Relaxed structures from a DFT study of interstitial H in amorphous InGaZnO4 of low density (4.75 g/cm³)

They can include metastable forms and reference structures, such as a clean host or a free molecule. Learned potentials proposed many of the starting structures, and made any amorphous part.

A periodic cell (Ga24HIn24O96Zn24, charge +1), relaxed in r2SCAN:
169
Lattice="13.7055 0 0 0 13.7055 0 0 0 13.7055" pbc="T T T"
O 2.192 12.714 0.007
In 7.05 1.52 0.075
Zn 12.15 11.212 0.056
O 7.518 8.256 0.215
Zn 1.141 10.903 0.195
Ga 3.127 8.326 0.343
O 13.101 0.985 0.398
Ga 7.605 6.433 0.389
O 4.88 8.002 0.613
O 10.36 11.351 0.708
O 8.596 0.312 0.795
In 3.981 11.539 0.771
Ga 10.382 7.42 0.926
O 6.24 5.323 0.977
O 11.766 6.184 1.013
O 5.889 10.737 1.012
Zn 3.763 2.017 1.123
In 10.263 4.337 1.103
In 0.02 6.891 1.082
O 2.547 9.958 1.158
O 5.598 2.281 1.306
O 9.134 6.067 1.284
O 2.113 7.107 1.256
In 1.033 0.119 1.429
O 13.551 11.96 1.382
Ga 6.376 9.016 1.537
O 8.57 2.929 1.561
Zn 12.154 1.869 1.741
Zn 4.951 6.539 1.931
O 2.22 1.71 2.123
Zn 6.655 3.755 2.066
O 10.569 8.59 2.258
O 13.486 8.595 2.318
Ga 9.106 1.297 2.361
O 11.541 3.524 2.437
In 9.777 10.496 2.435
O 7.818 9.804 2.589
O 3.884 12.444 2.626
O 0.519 5.543 2.687
O 10.805 0.784 2.807
Zn 1.63 9.073 2.814
O 3.816 5.312 2.871
Ga 2.228 6.179 2.952
O 5.829 7.963 3.039
Ga 12.035 8.672 3.432
O 13.275 1.825 3.514
In 13.364 11.721 3.454
O 1.254 13.318 3.558
In 13.14 4.09 3.675
O 11.663 10.528 3.698
O 8.161 1.045 3.937
O 6.441 4.117 3.9
O 2.437 7.721 3.926
O 1.381 10.634 3.941
Ga 2.57 12.014 3.863
Zn 5.124 12.973 4.047
In 1.643 1.67 4.121
Ga 7.481 10.469 4.226
O 9.147 11.428 4.276
Ga 11.88 0.908 4.359
Zn 4.849 5.006 4.471
O 5.365 1.065 4.692
O 1.223 3.643 4.706
O 6.601 11.992 4.728
Ga 5.609 8.193 4.835
O 12.347 12.913 4.83
In 6.963 2.517 4.981
O 11.693 8.002 5.029
O 11.941 4.793 5.236
Zn 10.887 11.678 5.175
O 3.58 12.322 5.34
In 8.245 13.17 5.277
O 4.249 9.323 5.427
O 7.082 9.181 5.477
O 5.423 6.574 5.657
O 11.435 1.733 5.927
In 2.454 8.278 5.938
O 3.714 4.588 6.042
O 2.668 1.856 6.055
In 10.521 3.598 6.121
In 12.605 6.606 6.089
Ga 4.453 1.369 6.226
O 8.578 2.898 6.268
Ga 2.132 3.72 6.29
O 0.904 6.978 6.267
Ga 3.854 10.857 6.42
O 9.964 12.778 6.538
O 5.752 2.583 6.857
O 2.241 10.129 7.046
Ga 4.428 5.954 7.08
Zn 6.86 10.037 7.131
O 7.405 13.547 7.298
Zn 11.126 0.519 7.428
O 5.323 11.165 7.459
H 1.534 12.767 7.496
O 4.396 0.189 7.645
Zn 7.981 1.673 7.743
O 3.222 7.182 7.665
O 1.308 4.277 7.803
O 10.494 4.753 7.884
O 12.841 6.463 8.147
Zn 8.967 12.261 8.119
Ga 5.843 12.816 8.052
In 1.284 6.37 8.263
O 8.006 10.667 8.408
O 1.7 12.73 8.448
O 9.801 1.581 8.522
Ga 5.565 3.305 8.546
O 5.098 5.096 8.597
In 2.896 0.922 8.906
Zn 9.501 3.515 8.88
O 12.026 13.414 8.939
In 1.632 10.528 9.003
O 1.006 1.628 9.103
Ga 11.673 5.509 9.134
O 7.248 2.858 9.222
Zn 0.291 3.34 9.159
O 4.306 2.414 9.55
Zn 0.139 13.635 9.559
O 3.478 10.655 9.868
O 6.012 12.757 9.884
O 12.5 4.106 10.036
O 9.58 12.356 9.957
O 0.841 8.757 10.059
O 13.624 11.314 10.063
Zn 10.131 0.606 10.186
O 2.021 6.008 10.174
In 11.54 11.738 10.153
In 4.044 5.73 10.347
Zn 7.974 10.484 10.298
O 11.116 6.599 10.517
O 9.442 3.712 10.747
O 8.724 8.689 10.661
O 11.543 9.666 10.706
O 3.294 0.13 10.819
O 5.129 7.413 10.811
Zn 4.275 12.184 10.758
Ga 7.949 2.751 10.977
Ga 10.408 8.251 11.072
Ga 13.384 9.729 11.09
In 4.25 9.296 11.185
Ga 7.023 13.409 11.246
O 8.397 0.94 11.289
Zn 11.252 3.225 11.321
O 6.361 9.791 11.292
Zn 1.367 7.337 11.421
O 11.348 1.355 11.501
O 0.48 0.137 11.575
In 4.564 2.164 11.633
In 7.069 7.852 11.63
O 4.391 4.303 11.789
O 7.849 11.972 12.135
Ga 2.18 0.257 12.274
O 6.74 3.011 12.312
O 7.441 5.955 12.308
O 2.697 8.466 12.297
O 11.518 12.53 12.3
Ga 12.59 0.427 12.417
O 5.798 0.481 12.404
In 11.858 6.003 12.426
O 4.404 11.219 12.455
Zn 5.935 4.789 12.744
O 0.022 6.798 12.682
O 10.584 7.742 12.848
O 13.472 10.122 12.874
Zn 6.379 10.896 12.889
O 3.055 1.715 13.022
O 11.226 4.135 12.998
In 9.525 12.721 13.12

A periodic cell (Ga24HIn24O96Zn24, charge +1), relaxed in HSE06:
169
Lattice="13.7055 0 0 0 13.7055 0 0 0 13.7055" pbc="T T T"
In 6.993 1.462 0.045
O 2.201 12.722 0.004
Zn 12.146 11.262 0.065
O 7.497 8.229 0.204
Zn 1.132 10.912 0.193
Ga 3.124 8.316 0.345
O 13.114 0.983 0.404
Ga 7.614 6.411 0.403
O 4.871 7.993 0.626
O 8.597 0.392 0.799
O 10.366 11.405 0.752
In 3.981 11.509 0.77
Ga 10.388 7.443 0.919
O 6.252 5.311 0.997
O 11.772 6.218 1.009
O 5.879 10.716 1.01
Zn 3.757 2.032 1.102
In 10.293 4.369 1.125
In 0.029 6.874 1.1
O 2.539 9.953 1.14
O 5.607 2.266 1.298
O 9.153 6.088 1.283
O 2.111 7.118 1.276
In 1.043 0.115 1.421
O 13.559 11.974 1.395
Ga 6.375 9.005 1.532
O 8.628 3.001 1.643
Zn 12.185 1.885 1.757
Zn 4.962 6.53 1.937
O 2.223 1.7 2.114
Zn 6.705 3.732 2.067
O 10.58 8.608 2.251
O 13.482 8.568 2.336
Ga 9.109 1.348 2.382
O 11.615 3.571 2.405
In 9.793 10.499 2.442
O 7.835 9.812 2.559
O 3.889 12.422 2.617
O 0.532 5.543 2.701
O 10.809 0.841 2.817
Zn 1.615 9.076 2.822
O 3.812 5.332 2.892
Ga 2.23 6.196 2.97
O 5.838 7.963 3.04
Ga 12.033 8.676 3.441
O 13.277 1.839 3.539
In 13.364 11.739 3.458
O 1.263 13.33 3.548
In 13.148 4.109 3.702
O 11.682 10.53 3.704
O 6.426 4.067 3.902
O 2.421 7.734 3.948
O 1.372 10.656 3.923
Ga 2.57 12.022 3.852
O 8.177 1.039 3.959
In 1.639 1.682 4.099
Zn 5.133 12.946 4.051
Ga 7.502 10.448 4.202
O 9.159 11.413 4.272
Ga 11.879 0.926 4.369
Zn 4.857 4.983 4.475
O 5.401 1.029 4.719
O 1.225 3.641 4.706
O 6.624 11.966 4.715
Ga 5.618 8.168 4.835
O 12.337 12.924 4.814
In 6.977 2.504 4.996
O 11.678 7.997 5.031
Zn 10.893 11.673 5.188
O 11.94 4.803 5.254
O 3.588 12.281 5.327
In 8.245 13.15 5.269
O 7.094 9.161 5.442
O 4.265 9.281 5.474
O 5.444 6.553 5.663
O 11.431 1.754 5.932
O 2.686 1.853 6.004
O 3.722 4.573 6.048
In 2.45 8.266 5.957
In 10.524 3.611 6.146
In 12.586 6.624 6.104
Ga 4.459 1.363 6.222
O 8.58 2.92 6.271
Ga 2.144 3.701 6.279
O 0.877 7.004 6.282
Ga 3.847 10.833 6.425
O 9.949 12.786 6.528
O 5.755 2.57 6.867
Ga 4.439 5.938 7.076
Zn 6.831 10.04 7.074
O 2.243 10.111 7.069
O 7.397 13.541 7.294
Zn 11.107 0.537 7.434
O 5.32 11.167 7.456
H 1.538 12.736 7.5
O 4.383 0.188 7.644
O 3.212 7.146 7.642
Zn 7.985 1.671 7.739
O 1.313 4.253 7.789
O 10.476 4.771 7.893
Ga 5.832 12.822 8.046
O 12.846 6.439 8.145
Zn 8.959 12.272 8.128
In 1.285 6.329 8.24
O 8.066 10.613 8.308
O 1.699 12.705 8.448
O 9.794 1.621 8.518
Ga 5.564 3.303 8.548
O 5.084 5.087 8.605
In 2.901 0.897 8.922
Zn 9.42 3.567 8.874
O 12.02 13.425 8.935
In 1.624 10.522 9.022
O 1.024 1.609 9.083
Zn 0.288 3.313 9.145
Ga 11.675 5.499 9.138
O 7.253 2.888 9.221
O 4.319 2.387 9.55
Zn 0.135 13.627 9.547
O 3.467 10.633 9.887
O 9.574 12.408 9.944
O 6.031 12.721 9.872
O 12.499 4.089 10.016
O 13.584 11.325 10.04
O 0.815 8.794 10.095
Zn 7.875 10.264 10.123
Zn 10.127 0.649 10.186
O 2.035 6.038 10.15
In 11.509 11.771 10.157
In 4.044 5.743 10.349
O 11.156 6.606 10.523
O 8.699 8.562 10.613
O 9.425 3.726 10.748
O 11.498 9.692 10.703
O 3.275 0.095 10.813
O 5.135 7.418 10.806
Zn 4.285 12.169 10.767
Ga 7.94 2.763 10.987
Ga 10.403 8.239 11.056
Ga 13.339 9.766 11.086
In 4.256 9.29 11.196
Ga 7.04 13.4 11.226
O 8.377 0.96 11.267
Zn 11.236 3.257 11.329
O 6.387 9.768 11.298
Zn 1.355 7.348 11.415
O 11.352 1.385 11.505
O 0.473 0.152 11.578
In 4.558 2.182 11.62
In 7.054 7.811 11.657
O 4.4 4.311 11.771
O 7.831 12.059 12.243
Ga 2.174 0.259 12.267
O 5.775 0.488 12.343
O 6.734 2.995 12.327
O 7.433 5.931 12.33
O 2.725 8.434 12.296
O 11.488 12.572 12.316
Ga 12.587 0.456 12.418
In 11.869 6.033 12.44
O 4.422 11.194 12.46
O 0.038 6.782 12.706
Zn 5.931 4.766 12.772
O 10.583 7.762 12.84
O 13.449 10.166 12.864
Zn 6.405 10.906 12.89
O 3.057 1.723 12.995
O 11.207 4.185 13
In 9.52 12.753 13.17

A periodic cell (Ga24HIn24O96Zn24, charge +1), relaxed in r2SCAN:
169
Lattice="13.7055 0 0 0 13.7055 0 0 0 13.7055" pbc="T T T"
O 2.15 12.593 0.023
In 6.939 1.278 0.074
O 7.508 8.155 0.159
Zn 0.975 10.901 0.208
Ga 7.649 6.323 0.349
O 12.969 0.618 0.401
Ga 3.12 8.26 0.368
O 10.136 11.323 0.495
O 4.851 7.904 0.734
In 3.931 11.352 0.689
H 13.151 12.941 0.832
O 8.714 0.546 0.934
Ga 10.357 7.476 0.853
O 6.339 5.18 1.031
O 11.799 6.287 0.97
O 5.804 10.569 0.988
In 10.518 4.417 1.136
In 0.064 6.912 1.116
O 2.433 9.914 1.113
O 13.169 11.937 1.132
O 9.199 6.072 1.244
O 2.151 7.009 1.257
In 2.538 0.583 1.354
Ga 6.4 8.878 1.534
O 6.088 2.08 1.68
Zn 12.391 1.743 1.762
Zn 5.026 6.376 1.95
O 8.996 3.246 2.121
O 12.137 3.586 2.052
Zn 7.1 3.742 2.095
O 10.584 8.661 2.178
O 13.49 8.737 2.155
In 9.725 10.553 2.311
O 3.828 12.622 2.423
Ga 9.2 1.456 2.526
O 7.803 9.786 2.512
O 3.08 1.92 2.804
O 10.909 0.904 2.895
O 0.535 5.811 2.927
Zn 1.54 9.211 2.858
O 6.108 7.671 3.024
O 1.255 13.567 3.044
O 3.805 5.404 3.055
Ga 2.281 6.381 3.066
Zn 4.925 2.191 3.161
In 13.222 12.034 3.214
Ga 12.075 8.83 3.321
O 11.619 10.679 3.532
Ga 2.412 12.205 3.612
O 13.341 1.906 3.728
In 13.347 4.117 3.668
O 1.192 10.899 3.711
O 6.138 3.688 3.882
O 2.5 7.988 3.928
O 9.085 11.52 4.131
O 8.315 1.209 4.194
Ga 7.51 10.399 4.185
Zn 4.998 12.881 4.158
In 1.671 1.629 4.315
Ga 11.893 1.015 4.474
Zn 4.823 4.948 4.583
O 5.413 1.023 4.748
O 6.507 11.888 4.656
O 1.368 3.653 4.808
Ga 5.99 7.861 4.837
O 12.354 12.987 4.834
O 12.003 8.187 4.968
O 12.094 4.948 5.112
Zn 10.847 11.728 5.058
O 3.256 12.609 5.163
In 8.098 13.137 5.231
In 7.231 2.711 5.297
O 7.293 9.104 5.427
O 4.691 8.881 5.658
O 5.794 6.25 5.756
In 12.935 6.729 5.941
O 11.313 1.806 6.004
In 2.751 8.29 6.023
In 10.712 3.819 6.067
O 2.753 1.811 6.24
O 3.882 4.463 6.245
O 1.259 6.808 6.202
Ga 4.57 1.318 6.347
Ga 2.24 3.69 6.41
O 8.699 3.511 6.464
O 9.84 12.632 6.491
Zn 5.975 9.91 6.734
Ga 3.015 11.691 6.776
O 2.048 10.072 6.905
O 5.931 2.471 7.063
Ga 4.665 5.881 7.194
O 4.717 11.276 7.237
O 7.259 13.418 7.227
Zn 10.76 0.491 7.35
O 4.486 0.155 7.736
O 3.43 7.088 7.762
O 1.362 4.16 7.916
O 10.677 4.747 7.905
Zn 8.69 11.974 7.916
O 13.029 6.498 8.035
O 7.12 10.808 8.102
Ga 5.829 12.442 8.069
O 1.951 12.502 8.084
Zn 7.512 1.358 8.185
In 1.454 6.26 8.254
O 9.427 1.494 8.401
Zn 9.279 3.533 8.466
In 2.681 0.716 8.705
Ga 5.351 3.169 8.751
O 5.203 5.001 8.764
O 0.729 1.347 8.931
In 1.533 10.515 8.914
O 11.574 13.484 9.038
Zn 0.229 3.142 9.119
Ga 11.85 5.559 9.054
O 3.829 2.421 9.466
Zn 13.538 13.45 9.499
O 6.804 2.442 9.661
O 13.369 11.382 9.759
O 9.139 11.691 9.757
Zn 7.785 10.203 9.868
O 3.358 10.614 9.887
O 5.891 12.709 9.918
O 12.615 4.157 10.023
Zn 10.194 0.917 10.095
O 0.779 8.839 10.05
In 11.161 11.687 10.068
O 2.1 6.065 10.23
O 9.391 3.554 10.364
O 11.243 6.658 10.423
O 8.636 8.476 10.392
In 4.098 5.683 10.466
O 11.414 9.674 10.656
Zn 4.127 12.191 10.715
O 3.058 0.111 10.803
O 5.133 7.404 10.853
Ga 10.324 8.201 10.945
Ga 13.252 9.838 10.926
Ga 8.015 2.667 11.098
O 8.478 0.782 11.249
Zn 11.183 3.427 11.185
In 4.27 9.302 11.159
Ga 6.892 13.484 11.195
O 6.432 9.777 11.276
Zn 1.372 7.439 11.399
O 11.32 1.55 11.51
O 0.228 13.638 11.494
In 4.07 2.029 11.56
In 7.073 7.791 11.631
O 4.549 4.081 11.766
O 11.243 12.591 12.113
Ga 1.87 0.034 12.232
O 5.657 0.797 12.202
O 7.399 5.871 12.277
O 2.753 8.463 12.317
Ga 12.413 0.427 12.382
In 11.919 6.125 12.374
O 4.428 11.218 12.386
O 7.468 12.447 12.63
O 0.079 6.868 12.704
O 13.376 10.242 12.696
O 7.417 3.034 12.762
O 11.048 4.342 12.843
Zn 6.103 4.481 12.787
O 10.529 7.795 12.758
Zn 6.391 10.874 12.874
O 2.649 1.482 13.138
In 9.402 12.946 13.129
Zn 11.847 11.064 13.448

A periodic cell (Ga24HIn24O96Zn24, charge +1), relaxed in HSE06:
169
Lattice="13.7055 0 0 0 13.7055 0 0 0 13.7055" pbc="T T T"
O 2.164 12.613 0.019
In 6.958 1.324 0.062
O 7.489 8.162 0.154
Zn 0.981 10.942 0.202
Ga 7.652 6.339 0.346
O 12.921 0.628 0.407
Ga 3.12 8.266 0.361
O 10.144 11.316 0.537
In 3.94 11.341 0.693
O 4.843 7.93 0.754
H 13.131 12.963 0.849
O 8.7 0.547 0.925
Ga 10.374 7.476 0.861
O 6.348 5.2 1.029
O 11.806 6.29 0.972
O 5.811 10.579 0.992
In 10.514 4.425 1.133
In 0.069 6.896 1.119
O 2.432 9.924 1.091
O 13.168 11.965 1.145
O 9.207 6.078 1.226
In 2.559 0.581 1.347
O 2.146 7.04 1.268
Ga 6.402 8.888 1.541
O 6.09 2.098 1.658
Zn 12.376 1.764 1.773
Zn 5.035 6.395 1.951
O 8.988 3.242 2.093
O 12.103 3.603 2.083
Zn 7.091 3.758 2.102
O 10.58 8.646 2.201
O 13.479 8.691 2.189
In 9.731 10.531 2.335
O 3.82 12.615 2.409
Ga 9.187 1.464 2.529
O 7.807 9.794 2.521
O 3.086 1.928 2.77
Zn 1.536 9.205 2.846
O 10.89 0.925 2.91
O 0.56 5.767 2.882
O 6.113 7.688 3.034
O 1.269 13.586 3.046
O 3.815 5.43 3.06
Ga 2.282 6.383 3.061
Zn 4.942 2.16 3.151
In 13.218 12.027 3.218
Ga 12.067 8.814 3.347
O 11.629 10.668 3.539
Ga 2.407 12.217 3.604
O 13.335 1.92 3.721
In 13.328 4.136 3.676
O 1.189 10.911 3.672
O 6.144 3.674 3.892
O 2.471 7.981 3.943
O 9.096 11.506 4.142
O 8.296 1.207 4.198
Ga 7.521 10.39 4.197
Zn 4.997 12.848 4.168
In 1.671 1.665 4.267
Ga 11.897 1.026 4.472
Zn 4.833 4.943 4.579
O 6.533 11.888 4.645
O 5.393 0.996 4.731
O 1.347 3.662 4.798
Ga 5.993 7.856 4.847
O 12.348 12.992 4.812
O 11.974 8.183 4.997
O 12.097 4.961 5.132
Zn 10.854 11.722 5.068
O 3.263 12.552 5.155
In 8.102 13.135 5.226
In 7.242 2.727 5.304
O 7.285 9.102 5.436
O 4.686 8.853 5.676
O 5.802 6.243 5.761
O 11.324 1.821 6.002
In 12.903 6.747 5.986
In 2.737 8.287 6.025
In 10.724 3.828 6.08
O 2.757 1.82 6.17
O 3.868 4.472 6.227
O 1.219 6.848 6.224
Ga 4.557 1.312 6.324
O 8.714 3.53 6.44
Ga 2.239 3.682 6.385
O 9.832 12.642 6.483
Zn 5.962 9.89 6.754
Ga 3.017 11.673 6.782
O 2.049 10.062 6.924
O 5.919 2.466 7.036
Ga 4.659 5.874 7.183
O 4.721 11.279 7.24
O 7.258 13.41 7.223
Zn 10.757 0.5 7.35
O 4.473 0.158 7.717
O 3.416 7.07 7.735
O 1.371 4.154 7.895
O 10.675 4.768 7.902
Zn 8.688 11.951 7.901
O 13.032 6.49 8.058
O 7.113 10.802 8.109
Ga 5.829 12.442 8.069
O 1.971 12.482 8.097
Zn 7.523 1.346 8.18
In 1.456 6.242 8.241
O 9.433 1.517 8.392
Zn 9.279 3.559 8.47
In 2.7 0.683 8.739
Ga 5.347 3.157 8.732
O 5.171 4.984 8.753
O 0.763 1.336 8.944
In 1.538 10.507 8.925
O 11.566 13.477 9.045
Zn 0.252 3.137 9.111
Ga 11.849 5.552 9.069
O 3.856 2.386 9.485
Zn 13.526 13.464 9.511
O 6.826 2.477 9.617
O 9.167 11.652 9.726
O 13.367 11.385 9.762
Zn 7.798 10.183 9.863
O 3.358 10.593 9.899
O 5.88 12.731 9.914
O 12.614 4.137 10.005
Zn 10.185 0.92 10.092
O 0.78 8.858 10.072
In 11.165 11.686 10.075
O 2.112 6.066 10.209
O 9.399 3.561 10.367
O 11.252 6.653 10.442
O 8.645 8.458 10.402
In 4.097 5.676 10.461
O 11.419 9.678 10.666
Zn 4.13 12.169 10.729
O 3.063 0.096 10.823
O 5.139 7.391 10.831
Ga 13.252 9.855 10.934
Ga 10.336 8.199 10.954
Ga 8.013 2.674 11.071
O 8.451 0.798 11.215
Zn 11.19 3.428 11.2
In 4.275 9.282 11.15
Ga 6.888 13.485 11.199
O 6.426 9.755 11.27
Zn 1.373 7.426 11.396
O 11.322 1.55 11.496
O 0.217 13.652 11.512
In 4.079 2.031 11.576
In 7.07 7.782 11.613
O 4.539 4.085 11.767
O 11.211 12.597 12.128
Ga 1.862 0.051 12.234
O 5.67 0.803 12.218
O 7.395 5.886 12.28
O 2.783 8.424 12.305
Ga 12.393 0.433 12.389
In 11.923 6.135 12.388
O 4.428 11.192 12.398
O 7.496 12.412 12.586
O 7.404 3.049 12.726
O 0.086 6.845 12.713
O 13.38 10.269 12.699
Zn 6.096 4.5 12.788
O 10.547 7.804 12.769
O 11.071 4.352 12.856
Zn 6.393 10.86 12.87
O 2.653 1.49 13.136
In 9.388 12.906 13.173
Zn 11.852 11.085 13.461

A periodic cell (Ga24HIn24O96Zn24, charge +1), relaxed in r2SCAN:
169
Lattice="13.7055 0 0 0 13.7055 0 0 0 13.7055" pbc="T T T"
Zn 12.071 11.426 0.037
O 2.191 12.698 0.009
In 6.945 1.484 0.09
O 7.506 8.242 0.167
Zn 1.063 10.881 0.27
O 13.091 1.018 0.354
Ga 7.615 6.409 0.374
Ga 3.116 8.322 0.389
O 4.859 7.979 0.676
O 10.312 11.587 0.707
Ga 10.342 7.507 0.843
In 3.962 11.483 0.79
O 8.553 0.502 0.954
Zn 3.72 2.069 0.992
O 6.28 5.259 0.957
O 11.768 6.306 0.953
O 5.852 10.666 1.009
In 10.316 4.429 1.111
In 0.038 6.915 1.126
O 2.497 9.961 1.181
O 5.542 2.34 1.274
O 9.149 6.147 1.294
O 2.127 7.089 1.283
In 1.011 0.148 1.385
O 13.501 12.024 1.388
Ga 6.388 8.955 1.543
Zn 12.214 1.937 1.727
O 8.722 3.151 1.896
Zn 4.992 6.447 1.917
O 2.239 1.705 2.076
Zn 6.767 3.735 2.088
O 10.581 8.717 2.136
O 11.794 3.677 2.285
O 13.486 8.688 2.265
In 9.71 10.599 2.342
Ga 9.151 1.454 2.5
O 7.811 9.793 2.562
O 3.913 12.342 2.688
O 10.873 0.911 2.79
O 0.564 5.705 2.841
O 3.813 5.337 2.946
Zn 1.578 9.125 2.89
Ga 2.292 6.315 3.04
O 6.022 7.76 3.001
Ga 12.008 8.763 3.361
In 13.274 11.794 3.46
O 1.222 13.343 3.498
O 13.335 1.864 3.551
In 13.328 4.082 3.665
O 11.559 10.602 3.659
Ga 2.497 12.019 3.82
O 6.335 3.847 3.916
O 2.58 7.892 3.94
O 1.273 10.695 3.966
In 1.742 1.621 4.106
O 9.001 11.597 4.126
O 8.415 1.189 4.195
Zn 5.105 12.715 4.184
Ga 7.576 10.325 4.275
Ga 11.893 0.99 4.37
Zn 4.839 4.856 4.486
O 1.404 3.573 4.733
Ga 5.933 7.905 4.82
O 12.264 12.972 4.837
O 5.811 0.696 4.918
O 11.868 8.047 4.97
O 6.469 11.635 5.017
Zn 10.735 11.785 5.07
In 7.243 2.658 5.219
O 12.18 4.885 5.186
O 3.41 12.431 5.339
In 7.919 13.183 5.278
O 7.346 8.977 5.46
O 5.7 6.29 5.657
O 4.691 9.016 5.666
O 11.375 1.794 5.928
O 2.923 1.739 5.999
In 10.716 3.783 6.045
In 12.919 6.706 5.978
In 2.764 8.293 6.021
O 3.895 4.439 6.171
O 1.247 6.829 6.177
Ga 4.695 1.164 6.284
Ga 2.312 3.569 6.327
O 8.713 3.438 6.467
O 9.779 12.698 6.487
Zn 6.059 9.964 6.695
Ga 2.973 11.633 6.897
O 5.965 2.419 7.014
O 2.042 10.009 7.048
Ga 4.655 5.865 7.103
Zn 10.811 0.498 7.302
O 7.292 13.429 7.354
O 4.491 0.01 7.694
O 3.442 7.066 7.728
O 4.592 11.08 7.726
O 1.419 4.081 7.827
O 10.703 4.793 7.86
Zn 8.744 12.025 7.949
Zn 7.611 1.432 8.146
O 13.079 6.496 8.064
O 7.14 10.847 8.088
In 1.491 6.181 8.189
Ga 5.893 12.44 8.154
O 1.933 12.451 8.205
O 9.523 1.526 8.393
Zn 9.319 3.576 8.437
Ga 5.414 3.196 8.634
In 2.741 0.673 8.717
O 5.248 5.021 8.667
H 4.208 10.709 8.658
O 0.798 1.335 8.9
Ga 11.868 5.562 9.048
In 1.49 10.485 9.04
O 11.637 13.475 9.035
Zn 0.262 3.126 9.073
O 3.907 2.399 9.328
O 6.827 2.463 9.632
Zn 13.604 13.467 9.551
O 3.487 10.548 9.847
O 9.178 11.717 9.777
Zn 7.812 10.26 9.897
O 13.406 11.433 9.925
O 12.649 4.145 9.978
O 5.955 12.674 9.984
Zn 10.291 0.947 10.07
O 2.131 6.078 10.182
O 0.755 8.893 10.207
In 11.195 11.734 10.156
O 9.433 3.602 10.329
In 4.143 5.715 10.362
O 11.258 6.658 10.426
O 8.666 8.526 10.361
O 11.429 9.708 10.713
O 3.196 0.085 10.761
Zn 4.22 12.167 10.815
O 5.171 7.405 10.865
Ga 10.347 8.218 10.934
Ga 8.07 2.68 11.043
Ga 13.236 9.889 11.104
O 8.584 0.811 11.247
Zn 11.211 3.473 11.171
Ga 7.049 13.441 11.205
In 4.299 9.266 11.269
O 6.429 9.798 11.274
In 4.33 2.054 11.371
Zn 1.372 7.389 11.404
O 11.435 1.606 11.452
O 0.404 0.08 11.552
O 4.687 4.124 11.61
In 7.127 7.831 11.613
Ga 2.092 0.204 12.245
O 5.819 0.772 12.176
O 11.358 12.704 12.211
O 7.502 5.948 12.288
O 2.712 8.48 12.336
Ga 12.543 0.539 12.363
In 11.886 6.125 12.401
O 4.4 11.186 12.462
O 7.669 12.263 12.478
O 7.478 3.129 12.682
Zn 6.162 4.579 12.708
O 0.063 6.858 12.709
O 10.471 7.769 12.739
O 2.947 1.712 12.924
O 11.043 4.316 12.874
O 13.365 10.331 12.854
Zn 6.419 10.877 12.899
In 9.449 12.997 13.171
